Relaxed structures: Fm-3m SrF2(110) on Ia-3d Y3Al5O12(110)

4 cells of SrF2(110) on 1 of Y3Al5O12(110), with [1-11] along [1-1-1]; the film is strained by +3.8% and +3.8% in the plane and −3.1% along its normal. The learned potential PET-MAD placed the film on the substrate, for up to three pairs of terminations. DFT then relaxed up to 6 Å on each side of the interface, with the rest of the substrate held and the rest of the film rigid, and the same atoms of each slab alone.

The interface (50 Al, 72 F, 120 O, 36 Sr and 30 Y atoms), relaxed in r2SCAN+rVV10:
308
Lattice="10.3752 0 0 -3.4584 9.7819 0 0 0 51.84" pbc="T T F"
O 2.892 2.296 6.634
O 6.025 1.923 6.732
Y 6.268 4.743 6.987
O -0.396 4.885 7.342
Al 4.393 2.214 7.4
O 2.365 5.058 7.41
Y 1.126 3.179 7.502
O 9.148 1.067 7.628
Al 7.525 1.707 7.722
O 2.607 8.514 7.74
Y 0.945 6.583 7.827
O 4.731 6.338 7.97
Al 4.174 7.964 8.035
O 7.456 6.003 8.08
O 7.617 3.453 8.171
O 4.798 3.785 8.161
O 1.243 1.221 8.715
O 0.262 8.615 8.705
Al -1.569 4.86 8.765
Al 3.474 4.933 8.841
Al 10.16 0.236 8.92
Al 1.756 9.605 8.96
O 5.304 8.722 9.091
O 6.725 1.007 9.182
O 4.188 1.4 9.189
O 2.338 3.563 9.527
O -0.522 6.25 9.59
O -0.543 3.616 9.719
O 2.372 6.262 9.696
Al 2.487 1.818 9.751
Y 6.206 6.728 9.826
O -2.572 8.49 9.783
Al -0.863 7.964 9.855
Y 6.189 3.144 9.986
O 4.669 4.9 10.399
O 7.504 4.935 10.428
O 9.819 0.797 10.635
O 2.14 9.021 10.65
Y 0.882 4.869 10.937
Al 9.49 2.49 10.995
Al 2.604 7.348 11.044
Y 7.756 0.021 11.069
O 4.287 7.559 11.449
O 2.281 1.379 11.478
O 7.802 2.295 11.466
O -0.493 8.421 11.569
O 5.27 2.787 12.046
Al 4.314 4.298 12.014
Al 7.79 5.514 12.05
Y -2.606 9.163 11.998
Y 4.281 0.581 12.077
O 6.797 6.979 12.076
O 0.138 3.12 12.275
O 1.591 6.662 12.275
O 2.621 3.998 12.418
O -0.892 5.784 12.418
O 6.45 0.593 12.939
O 5.654 9.189 12.939
Al 1.729 2.446 13.107
Al 6.917 2.446 13.107
Al 0 7.336 13.107
Al 5.188 7.336 13.107
O 7.383 4.298 13.275
O 4.721 5.483 13.275
O 0.837 0.893 13.796
O 0.892 8.889 13.796
O 3.321 1.771 13.939
O -1.592 8.011 13.939
O 8.508 2.062 14.107
O 3.596 7.72 14.107
Al 9.511 0.611 14.166
Y -0.865 4.28 14.166
Y 2.594 5.502 14.166
Al 2.594 9.171 14.166
O 1.263 3.517 14.628
O 0.467 6.264 14.628
O 6.025 2.625 14.796
O 6.08 7.157 14.796
Y 2.594 0 15.225
Al 4.323 2.446 15.225
Y 6.052 4.891 15.225
Al -2.594 7.336 15.225
O 3.925 4.11 15.654
O 8.18 5.672 15.654
O 9.209 0.083 15.822
O 2.895 9.699 15.822
Y 7.781 1.834 16.284
Al 0.865 3.057 16.284
O -0.837 3.518 16.343
O 2.567 6.264 16.343
Al 0.865 6.725 16.284
Y 4.323 7.948 16.284
O 4.021 1.276 16.511
O -2.292 8.506 16.511
O 1.166 1.358 16.654
O 0.563 8.424 16.654
O 7.054 3.833 17.175
O 5.05 5.949 17.175
Al 0 0 17.343
Al 5.188 0 17.343
Al -1.729 4.891 17.343
Al 3.458 4.891 17.343
O 1.867 3.833 17.511
O -0.138 5.949 17.511
O 6.354 1.358 18.031
O 5.751 8.424 18.031
O 9.209 1.276 18.174
O 2.895 8.506 18.174
O 4.35 3.518 18.342
O 7.754 6.264 18.342
Y 2.594 1.834 18.401
Al 6.052 3.057 18.401
Al 6.052 6.725 18.401
Y -0.865 7.948 18.401
O 4.021 0.083 18.863
O -2.292 9.699 18.863
O -1.263 4.11 19.031
O 2.992 5.672 19.031
Y 7.781 0 19.46
Al -0.865 2.446 19.46
Y 0.865 4.891 19.46
Al 2.594 7.336 19.46
O 0.837 2.625 19.89
O 0.892 7.157 19.89
O 6.45 3.517 20.057
O 5.654 6.264 20.057
Al 4.323 0.611 20.519
Y 4.323 4.28 20.519
Y 7.781 5.502 20.519
Al -2.594 9.171 20.519
O 3.321 2.062 20.578
O -1.592 7.72 20.578
O 8.508 1.771 20.746
O 3.596 8.011 20.746
O 6.025 0.893 20.889
O 6.08 8.889 20.889
O 2.196 4.298 21.41
O -0.467 5.483 21.41
Al 1.729 2.446 21.578
Al 6.917 2.446 21.578
Al 0 7.336 21.578
Al 5.188 7.336 21.578
O 1.263 0.593 21.746
O 0.467 9.189 21.746
O 7.831 3.998 22.277
O 4.282 5.789 22.25
O 5.318 3.138 22.378
O 6.772 6.669 22.395
Y 9.512 0.639 22.636
O 0.148 2.818 22.625
Al 2.578 5.504 22.65
Y 2.595 9.133 22.615
Al -0.831 4.288 22.667
O 1.602 6.97 22.653
O 7.377 1.377 23.075
O 4.708 8.419 23.116
O -0.921 7.554 23.234
O 2.605 2.26 23.265
Al 4.295 2.492 23.65
Y -0.887 9.771 23.622
Y 6.059 4.888 23.668
Al -2.593 7.341 23.671
O 4.692 0.808 24.004
O -3.004 9.004 24.144
O -0.512 4.828 24.314
O 2.344 4.896 24.29
Al 7.766 1.874 24.709
O 9.455 1.353 24.836
Al 4.327 7.902 24.758
Y 0.956 3.112 24.886
O 7.49 6.157 24.943
O 2.641 8.456 24.924
O 4.668 3.592 24.966
O 4.696 6.228 25.034
Y 1.016 6.65 25.039
O 7.459 3.538 25.123
Al 5.11 0.139 25.599
O 1.644 1.016 25.731
O 0.178 8.8 25.688
Al 0.02 0.017 25.813
Al -1.695 4.891 25.794
Al 3.511 4.935 25.83
O 6.731 1.016 25.855
O 5.306 8.624 26.049
O -0.71 6.403 26.484
O 2.568 3.368 26.612
O -0.496 3.687 26.609
O 2.311 6.034 26.659
Y 6.264 6.553 26.829
Al -0.972 8.087 26.781
O 4.47 1.233 26.912
Al 2.783 1.677 26.929
Y 5.945 3.194 26.91
O -2.652 8.466 26.855
O 7.583 4.921 27.337
O 4.757 4.993 27.277
O 9.794 0.852 27.43
Y 4.231 9.768 27.533
Al 9.299 2.511 27.698
O 7.62 2.179 28.082
F -0.679 8.223 28.519
F 2.229 1.302 28.586
Sr 2.864 4.63 28.752
Sr -0.862 5.691 28.801
F 2.661 9.078 28.951
F 4.905 3.11 29.24
F -0.401 3.157 29.204
F 6.679 6.995 29.153
Sr -3.004 9.33 29.166
F 8.471 0.078 29.69
Sr 6.423 1.547 29.991
F 1.241 5.948 29.96
F 3.732 5.436 31.058
Sr 2.543 7.748 31.131
F -1.604 5.401 31.169
F 0.379 0.665 31.342
Sr 6.184 5.612 31.272
F 1.905 3.038 31.389
F 0.023 8.195 31.384
Sr 2.837 0.754 31.522
F 7.244 3.122 31.508
Sr -0.551 3.083 31.571
F 5.089 7.73 31.625
F 5.239 0.476 31.665
Sr 2.823 4.396 33.245
Sr -0.696 6.819 33.245
F 5.363 4.361 33.289
F 1.904 6.753 33.262
F 7.169 6.778 33.258
Sr 6.15 9.168 33.284
F 8.855 1.835 33.372
F 3.694 2.002 33.391
F 0.22 4.425 33.372
F -1.585 9.26 33.37
F 3.663 9.348 33.416
Sr 6.253 1.895 33.473
F 0.202 0.715 35.314
Sr 2.777 0.688 35.314
F 5.35 0.663 35.314
Sr -0.682 3.133 35.314
F 1.892 3.108 35.314
F 7.119 3.16 35.314
F -1.566 5.554 35.314
F 3.661 5.605 35.314
Sr 6.235 5.579 35.314
Sr 2.777 8.024 35.314
F 5.351 7.999 35.314
F 0.202 8.051 35.314
F 3.661 1.937 37.291
Sr 6.235 1.91 37.291
F 8.809 1.885 37.291
F 5.35 4.331 37.291
F 0.202 4.383 37.291
Sr 2.777 4.356 37.291
Sr -0.682 6.801 37.291
F 1.892 6.777 37.291
F 7.119 6.828 37.291
F -1.566 9.222 37.291
Sr 6.235 9.247 37.291
F 3.661 9.274 37.291
F 0.202 0.715 39.268
Sr 2.777 0.688 39.268
F 5.35 0.663 39.268
Sr -0.682 3.133 39.268
F 1.892 3.108 39.268
F 7.119 3.16 39.268
F -1.566 5.554 39.268
F 3.661 5.605 39.268
Sr 6.235 5.579 39.268
Sr 2.777 8.024 39.268
F 5.351 7.999 39.268
F 0.202 8.051 39.268
Sr 6.234 1.911 41.216
Sr 2.775 4.357 41.216
Sr -0.683 6.802 41.216
Sr 6.234 9.248 41.216
F 3.658 1.934 41.255
F 8.815 1.891 41.255
F 5.356 4.336 41.255
F 0.2 4.38 41.255
F 1.898 6.782 41.255
F 7.116 6.825 41.255
F -1.561 9.227 41.255
F 3.658 9.27 41.255
F 0.204 0.715 43.197
F 5.351 0.661 43.198
F 1.892 3.106 43.198
F 7.121 3.16 43.197
F -1.566 5.552 43.198
F 3.663 5.606 43.197
F 5.351 7.997 43.198
F 0.204 8.051 43.197
Sr 2.777 0.687 43.304
Sr -0.681 3.133 43.304
Sr 6.235 5.578 43.304
Sr 2.777 8.024 43.304
Sr 6.237 1.909 45.037
Sr 2.778 4.354 45.037
Sr -0.68 6.8 45.037
Sr 6.237 9.245 45.037
F 8.751 1.795 45.163
F 3.724 2.022 45.169
F 5.292 4.24 45.163
F 0.266 4.468 45.169
F 1.834 6.686 45.163
F 7.183 6.913 45.169
F -1.625 9.131 45.163
F 3.724 9.359 45.169

The strained slab of Fm-3m SrF2(110) alone (72 F and 36 Sr atoms), relaxed in r2SCAN+rVV10:
108
Lattice="10.3752 0 0 -3.4584 9.7819 0 0 0 28.8" pbc="T T F"
F 8.741 1.803 6.527
F 3.716 2.03 6.522
F 5.283 4.248 6.527
F 0.257 4.476 6.522
F 1.824 6.694 6.527
F 7.174 6.921 6.522
F -1.634 9.139 6.527
F 3.716 9.367 6.522
Sr 6.228 1.917 6.653
Sr 2.77 4.363 6.653
Sr -0.689 6.808 6.653
Sr 6.228 9.254 6.653
Sr 2.769 0.695 8.386
Sr -0.69 3.141 8.386
Sr 6.227 5.586 8.386
Sr 2.769 8.031 8.386
F 0.196 0.723 8.493
F 5.343 0.669 8.493
F 1.885 3.115 8.493
F 7.113 3.169 8.493
F -1.573 5.56 8.493
F 3.655 5.614 8.493
F 5.343 8.006 8.493
F 0.196 8.06 8.493
F 3.649 1.941 10.437
F 8.806 1.898 10.437
F 5.347 4.343 10.437
F 0.19 4.386 10.437
F 1.889 6.789 10.437
F 7.107 6.832 10.437
F -1.57 9.234 10.437
F 3.649 9.277 10.437
Sr 6.227 1.918 10.474
Sr 2.768 4.363 10.474
Sr -0.69 6.809 10.474
Sr 6.227 9.254 10.474
F 0.193 0.722 12.423
Sr 2.768 0.695 12.422
F 5.342 0.67 12.423
Sr -0.69 3.141 12.422
F 1.883 3.116 12.423
F 7.11 3.167 12.423
F -1.575 5.561 12.423
F 3.652 5.613 12.423
Sr 6.226 5.586 12.422
Sr 2.768 8.031 12.422
F 5.342 8.007 12.423
F 0.193 8.058 12.423
F 3.652 1.945 14.4
Sr 6.226 1.918 14.4
F 8.8 1.893 14.4
F 5.342 4.338 14.4
F 0.194 4.39 14.4
Sr 2.768 4.363 14.4
Sr -0.69 6.809 14.4
F 1.883 6.784 14.4
F 7.11 6.836 14.4
F -1.575 9.229 14.4
F 3.652 9.281 14.4
Sr 6.226 9.254 14.4
F 0.193 0.722 16.377
Sr 2.768 0.695 16.377
F 5.342 0.67 16.377
Sr -0.69 3.141 16.377
F 1.883 3.116 16.377
F 7.11 3.167 16.377
F -1.575 5.561 16.377
F 3.652 5.613 16.377
Sr 6.226 5.586 16.377
Sr 2.768 8.031 16.377
F 5.342 8.007 16.377
F 0.193 8.058 16.377
Sr 6.225 1.919 18.325
Sr 2.767 4.364 18.325
Sr -0.692 6.81 18.325
Sr 6.225 9.255 18.325
F 3.649 1.942 18.364
F 8.806 1.898 18.364
F 5.348 4.344 18.364
F 0.191 4.387 18.364
F 1.889 6.789 18.364
F 7.108 6.832 18.364
F -1.569 9.235 18.364
F 3.649 9.278 18.364
F 0.196 0.722 20.306
F 5.342 0.668 20.307
F 1.884 3.114 20.307
F 7.112 3.168 20.306
F -1.575 5.559 20.307
F 3.654 5.613 20.306
F 5.342 8.005 20.307
F 0.196 8.059 20.306
Sr 2.768 0.695 20.413
Sr -0.69 3.14 20.413
Sr 6.227 5.585 20.413
Sr 2.768 8.031 20.413
Sr 6.228 1.916 22.146
Sr 2.77 4.362 22.146
Sr -0.689 6.807 22.146
Sr 6.228 9.253 22.146
F 8.742 1.802 22.272
F 3.716 2.03 22.278
F 5.283 4.247 22.272
F 0.257 4.475 22.278
F 1.825 6.693 22.272
F 7.174 6.921 22.278
F -1.633 9.139 22.272
F 3.716 9.366 22.278
